Relaxed point defects in Ga4TeSe3 (P63mc)

Each is one defect in a periodic cell, named by the atoms that it adds and removes. Nearby atoms may have rearranged, and its site needn't be the most stable one. Unless it was free, the lattice is the bulk crystal's, which may come from another functional.

One interstitial H atom (Ga72HSe54Te18, charge +1), loosely relaxed in r2SCAN+rVV10:
145
Lattice="11.5157 0 0 5.7578 9.9729 0 0 0 32.5352" pbc="T T T"
Ga 5.746 3.315 2.39
Ga 9.583 3.317 2.389
Ga 13.428 3.317 2.39
Ga 7.668 6.642 2.39
Ga 11.507 6.645 2.393
Ga 15.342 6.641 2.391
Ga 9.59 9.965 2.393
Ga 13.422 9.963 2.393
Ga 17.263 9.963 2.389
Se 1.909 1.101 3.514
Se 5.749 1.102 3.521
Se 9.587 1.101 3.515
Se 3.83 4.426 3.517
Se 7.664 4.426 3.514
Se 11.506 4.424 3.513
Se 5.747 7.747 3.515
Se 9.587 7.75 3.518
Se 13.427 7.75 3.521
Se 3.852 0.004 6.741
Se 7.687 0.009 6.75
Se 1.967 3.357 6.697
Se 9.547 3.375 6.695
Se 11.523 6.667 6.748
Se 5.772 9.911 6.711
Se 5.757 3.32 6.766
Se 7.68 6.653 6.753
Se 15.349 6.653 6.755
Ga 11.511 2.221 7.46
Ga 3.846 2.199 7.88
Ga 7.673 2.209 7.882
Ga 5.754 5.544 7.876
Ga 9.609 5.576 7.878
Ga 13.426 5.563 7.879
Ga 7.718 8.86 7.88
Ga 11.524 8.878 7.883
Ga 15.338 8.86 7.882
H 11.484 2.23 9.138
Ga 3.812 2.196 10.302
Ga 7.685 2.214 10.305
Ga 5.765 5.549 10.29
Ga 13.407 5.534 10.301
Ga 9.612 5.567 10.303
Ga 7.716 8.865 10.304
Ga 11.529 8.881 10.31
Ga 15.352 8.866 10.304
Ga 11.481 2.2 10.816
Te 5.745 3.323 11.626
Te 15.345 6.639 11.638
Te 3.852 0.001 11.691
Te 7.697 0.012 11.68
Te 7.679 6.651 11.674
Te 11.518 6.666 11.682
Te 1.986 3.369 11.767
Te 9.495 3.414 11.779
Te 5.782 9.84 11.765
Se 3.848 2.222 15.111
Se 7.684 2.221 15.111
Se 11.523 2.222 15.104
Se 5.766 5.546 15.1
Se 9.606 5.549 15.112
Se 13.443 5.549 15.111
Se 7.688 8.87 15.112
Se 11.524 8.871 15.104
Se 15.36 8.871 15.111
Ga 0.009 0.006 16.24
Ga 3.851 0.006 16.241
Ga 7.683 0.006 16.241
Ga 1.929 3.332 16.239
Ga 5.767 3.334 16.239
Ga 9.604 3.332 16.24
Ga 3.851 6.654 16.238
Ga 7.683 6.654 16.239
Ga 11.526 6.659 16.242
Ga 0.007 0.005 18.674
Ga 3.848 0.006 18.675
Ga 7.685 0.005 18.675
Ga 1.927 3.331 18.674
Ga 5.766 3.332 18.674
Ga 9.605 3.33 18.674
Ga 3.849 6.655 18.673
Ga 7.682 6.654 18.674
Ga 11.525 6.656 18.676
Se 3.847 2.223 19.783
Se 7.685 2.222 19.784
Se 11.524 2.221 19.783
Se 5.765 5.546 19.788
Se 9.604 5.547 19.782
Se 13.444 5.547 19.784
Se 7.685 8.87 19.782
Se 11.524 8.871 19.787
Se 15.361 8.87 19.785
Se 1.918 3.323 23.027
Se 5.754 3.322 23.026
Se 9.594 3.322 23.028
Se 7.674 6.646 23.028
Se 11.515 6.647 23.029
Se 15.35 6.645 23.024
Se 9.595 9.971 23.028
Se 13.431 9.969 23.025
Se 17.271 9.97 23.031
Ga 1.919 1.108 24.152
Ga 5.758 1.108 24.153
Ga 9.592 1.106 24.152
Ga 3.838 4.432 24.153
Ga 7.675 4.431 24.152
Ga 11.515 4.431 24.152
Ga 5.754 7.753 24.152
Ga 9.595 7.755 24.152
Ga 13.436 7.756 24.154
Ga 1.918 1.107 26.576
Ga 5.756 1.107 26.577
Ga 9.599 1.11 26.576
Ga 3.836 4.431 26.578
Ga 7.679 4.433 26.577
Ga 11.515 4.433 26.576
Ga 5.761 7.759 26.576
Ga 9.596 7.758 26.576
Ga 13.432 7.755 26.578
Te -0.001 0 27.941
Te 7.679 0 27.938
Te 5.758 3.323 27.939
Te 9.597 3.324 27.941
Te 13.431 3.32 27.94
Te 3.84 6.65 27.937
Te 7.678 6.648 27.941
Te 11.51 6.646 27.942
Te 9.592 9.971 27.941
Se 1.911 1.102 31.374
Se 5.75 1.102 31.376
Se 9.588 1.102 31.373
Se 3.83 4.426 31.374
Se 7.67 4.427 31.373
Se 11.507 4.427 31.373
Se 5.75 7.751 31.373
Se 9.589 7.751 31.374
Se 13.426 7.751 31.375
Ga 5.749 3.319 32.49
Ga 9.588 3.318 32.489
Ga 13.425 3.318 32.49
Ga 7.669 6.642 32.49
Ga 11.507 6.642 32.492
Ga 15.346 6.643 32.491
Ga 9.588 9.966 32.492
Ga 13.427 9.967 32.493
Ga 17.264 9.967 32.49

One interstitial H atom (Ga72HSe54Te18, charge -1), loosely relaxed in r2SCAN+rVV10:
145
Lattice="11.5157 0 0 5.7578 9.9729 0 0 0 32.5352" pbc="T T T"
Ga 5.727 3.305 2.418
Ga 9.572 3.306 2.417
Ga 13.407 3.304 2.426
Ga 7.651 6.631 2.414
Ga 11.486 6.627 2.418
Ga 15.326 6.625 2.417
Ga 9.566 9.954 2.418
Ga 13.407 9.953 2.417
Ga 17.249 9.955 2.416
Se 1.893 1.087 3.532
Se 5.731 1.087 3.526
Se 9.57 1.089 3.526
Se 3.812 4.413 3.528
Se 7.652 4.415 3.522
Se 11.488 4.415 3.532
Se 5.733 7.738 3.523
Se 9.569 7.738 3.529
Se 13.408 7.737 3.525
Se 7.68 0.002 6.744
Se 5.734 3.341 6.706
Se 9.578 3.351 6.72
Se 3.841 6.621 6.703
Se 5.767 9.945 6.723
Se 3.842 0.011 6.762
Se 13.412 3.307 6.76
Se 11.533 6.644 6.763
Se 7.703 6.665 6.776
Ga 7.669 2.245 7.837
Ga 3.789 2.28 7.828
Ga 5.752 5.538 7.843
Ga 13.47 5.459 7.829
Ga 15.371 8.839 7.838
Ga 9.621 5.53 7.88
Ga 7.677 8.892 7.881
Ga 11.522 8.867 7.853
Ga 10.988 1.913 8.143
H 9.681 1.174 8.846
Ga 7.765 2.251 10.244
Ga 15.417 8.913 10.245
Ga 3.915 2.248 10.26
Ga 5.765 5.54 10.279
Ga 9.632 5.529 10.304
Ga 13.501 5.581 10.262
Ga 7.686 8.9 10.305
Ga 11.534 8.876 10.271
Ga 11.68 2.313 10.387
Te 3.872 0.027 11.638
Te 7.711 0.025 11.592
Te 7.702 6.662 11.625
Te 11.558 6.664 11.636
Te 0.031 0.04 11.687
Te 5.828 3.335 11.657
Te 9.649 3.336 11.695
Te 2.071 3.405 11.72
Te 3.885 6.698 11.655
Se 3.876 2.239 15.087
Se 7.714 2.24 15.083
Se 11.554 2.242 15.083
Se 5.794 5.564 15.079
Se 9.633 5.567 15.082
Se 13.47 5.567 15.086
Se 7.715 8.888 15.082
Se 11.552 8.889 15.083
Se 15.39 8.89 15.083
Ga 0.038 0.024 16.2
Ga 3.876 0.023 16.204
Ga 7.714 0.024 16.203
Ga 1.957 3.35 16.202
Ga 5.796 3.35 16.201
Ga 9.634 3.35 16.199
Ga 3.877 6.674 16.201
Ga 7.713 6.672 16.201
Ga 11.552 6.674 16.204
Ga 0.036 0.023 18.637
Ga 3.875 0.022 18.64
Ga 7.713 0.023 18.639
Ga 1.955 3.348 18.639
Ga 5.794 3.349 18.638
Ga 9.633 3.348 18.637
Ga 3.875 6.674 18.638
Ga 7.713 6.673 18.638
Ga 11.551 6.674 18.64
Se 3.873 2.239 19.764
Se 7.713 2.24 19.765
Se 11.55 2.239 19.764
Se 5.793 5.565 19.765
Se 9.631 5.564 19.765
Se 13.47 5.564 19.765
Se 7.711 8.889 19.766
Se 11.551 8.889 19.77
Se 15.39 8.889 19.766
Se 5.755 3.323 23.038
Se 9.592 3.322 23.036
Se 13.431 3.322 23.038
Se 3.836 6.645 23.037
Se 7.673 6.645 23.035
Se 11.512 6.646 23.04
Se 9.593 9.97 23.038
Se 13.431 9.971 23.038
Se 17.269 9.97 23.039
Ga 1.917 1.106 24.163
Ga 5.755 1.107 24.163
Ga 9.593 1.108 24.163
Ga 3.836 4.431 24.164
Ga 7.676 4.431 24.163
Ga 11.512 4.43 24.163
Ga 5.756 7.754 24.163
Ga 9.592 7.755 24.163
Ga 13.434 7.755 24.162
Ga 1.915 1.106 26.587
Ga 5.754 1.105 26.587
Ga 9.592 1.105 26.587
Ga 3.834 4.431 26.587
Ga 7.673 4.43 26.587
Ga 11.513 4.431 26.587
Ga 5.753 7.755 26.587
Ga 9.594 7.756 26.587
Ga 13.43 7.755 26.586
Te 5.751 3.319 27.949
Te 9.592 3.32 27.949
Te 7.672 6.647 27.948
Te 15.346 6.646 27.95
Te 13.429 3.32 27.95
Te 11.511 6.645 27.951
Te 9.59 9.97 27.95
Te 13.429 9.968 27.951
Te 17.268 9.97 27.951
Se 1.893 1.09 31.389
Se 5.731 1.088 31.386
Se 9.569 1.088 31.386
Se 3.811 4.411 31.386
Se 7.65 4.411 31.385
Se 11.489 4.412 31.387
Se 5.731 7.736 31.385
Se 9.571 7.736 31.384
Se 13.407 7.736 31.385
Ga 5.729 3.303 32.519
Ga 9.568 3.303 32.518
Ga 13.406 3.305 32.524
Ga 7.65 6.627 32.515
Ga 11.487 6.627 32.519
Ga 15.325 6.627 32.518
Ga 9.569 9.951 32.519
Ga 13.406 9.951 32.518
Ga 17.245 9.952 32.517

One interstitial H atom (Ga72HSe54Te18, atomic moments summing to 0.7 μB), relaxed in r2SCAN+rVV10:
145
Lattice="11.5157 0 0 5.7578 9.9729 0 0 0 32.5352" pbc="T T T"
Ga 5.721 3.302 2.422
Ga 9.565 3.302 2.422
Ga 13.403 3.3 2.421
Ga 7.644 6.625 2.419
Ga 11.482 6.622 2.421
Ga 15.321 6.617 2.421
Ga 9.562 9.95 2.422
Ga 13.402 9.95 2.421
Ga 17.243 9.951 2.422
Se 1.889 1.087 3.54
Se 5.726 1.086 3.536
Se 9.565 1.085 3.536
Se 3.802 4.404 3.546
Se 7.643 4.409 3.535
Se 11.487 4.407 3.539
Se 5.724 7.731 3.533
Se 9.564 7.733 3.536
Se 13.405 7.732 3.533
Se 5.711 3.33 6.729
Se 9.567 3.358 6.712
Se 3.819 6.609 6.726
Se 7.684 6.655 6.748
Se 5.765 9.937 6.723
Se 13.425 9.969 6.726
Se 3.834 0.002 6.756
Se 11.519 6.643 6.758
Se 13.337 3.266 6.859
Ga 7.668 2.23 7.803
Ga 5.752 5.54 7.847
Ga 15.355 8.848 7.809
Ga 3.782 2.241 7.852
Ga 9.598 5.547 7.872
Ga 13.432 5.477 7.854
Ga 7.681 8.864 7.876
Ga 11.511 8.863 7.855
Ga 11.052 1.956 8.088
H 9.746 1.223 8.933
Ga 7.824 2.21 10.222
Ga 15.418 8.967 10.23
Ga 3.923 2.223 10.276
Ga 5.779 5.552 10.274
Ga 9.619 5.561 10.296
Ga 13.489 5.597 10.279
Ga 7.708 8.872 10.299
Ga 11.534 8.873 10.276
Ga 11.674 2.303 10.411
Te 3.871 0.016 11.65
Te 7.708 0.017 11.608
Te 5.856 3.327 11.601
Te 3.893 6.72 11.616
Te 11.55 6.664 11.647
Te 0.051 0.033 11.668
Te 2.078 3.407 11.703
Te 9.659 3.353 11.672
Te 7.699 6.66 11.652
Se 3.882 2.247 15.076
Se 7.719 2.247 15.073
Se 11.559 2.248 15.078
Se 5.798 5.57 15.069
Se 9.638 5.57 15.076
Se 13.477 5.573 15.077
Se 7.718 8.895 15.076
Se 11.558 8.896 15.075
Se 15.395 8.897 15.074
Ga 0.041 0.03 16.2
Ga 3.881 0.03 16.199
Ga 7.719 0.032 16.199
Ga 1.963 3.356 16.201
Ga 5.8 3.357 16.198
Ga 9.637 3.354 16.2
Ga 3.882 6.68 16.198
Ga 7.716 6.677 16.197
Ga 11.556 6.68 16.199
Ga 0.039 0.028 18.637
Ga 3.876 0.028 18.636
Ga 7.716 0.028 18.637
Ga 1.957 3.352 18.638
Ga 5.797 3.352 18.636
Ga 9.637 3.352 18.637
Ga 3.877 6.677 18.636
Ga 7.716 6.676 18.635
Ga 11.554 6.675 18.636
Se 3.877 2.244 19.756
Se 7.716 2.244 19.755
Se 11.554 2.244 19.758
Se 5.796 5.569 19.755
Se 9.634 5.568 19.756
Se 13.473 5.569 19.757
Se 7.715 8.892 19.756
Se 11.553 8.892 19.754
Se 15.393 8.892 19.756
Se 1.916 3.321 23.036
Se 5.755 3.322 23.038
Se 9.594 3.322 23.036
Se 3.837 6.645 23.035
Se 7.674 6.646 23.035
Se 11.513 6.647 23.038
Se 9.594 9.97 23.036
Se 13.432 9.97 23.036
Se 17.27 9.97 23.038
Ga 1.918 1.106 24.162
Ga 5.756 1.106 24.162
Ga 9.594 1.107 24.162
Ga 3.836 4.431 24.162
Ga 7.676 4.431 24.161
Ga 11.514 4.43 24.162
Ga 5.756 7.754 24.162
Ga 9.593 7.755 24.162
Ga 13.435 7.755 24.161
Ga 1.915 1.105 26.586
Ga 5.754 1.105 26.586
Ga 9.593 1.106 26.586
Ga 3.835 4.43 26.586
Ga 7.674 4.43 26.586
Ga 11.513 4.431 26.586
Ga 5.754 7.755 26.587
Ga 9.594 7.755 26.587
Ga 13.431 7.755 26.586
Te 5.753 3.319 27.948
Te 9.592 3.32 27.948
Te 13.43 3.319 27.949
Te 7.673 6.646 27.948
Te 11.511 6.644 27.95
Te 15.348 6.646 27.948
Te 9.591 9.969 27.95
Te 13.43 9.969 27.949
Te 17.268 9.969 27.95
Se 1.889 1.084 31.396
Se 5.728 1.084 31.397
Se 9.566 1.085 31.397
Se 3.808 4.408 31.394
Se 7.647 4.408 31.398
Se 11.485 4.41 31.396
Se 5.728 7.733 31.397
Se 9.567 7.733 31.394
Se 13.404 7.733 31.395
Ga 5.726 3.3 32.521
Ga 9.566 3.3 32.522
Ga 13.403 3.3 32.52
Ga 7.647 6.625 32.52
Ga 11.484 6.625 32.521
Ga 15.322 6.622 32.52
Ga 9.565 9.948 32.521
Ga 13.404 9.948 32.521
Ga 17.242 9.949 32.522
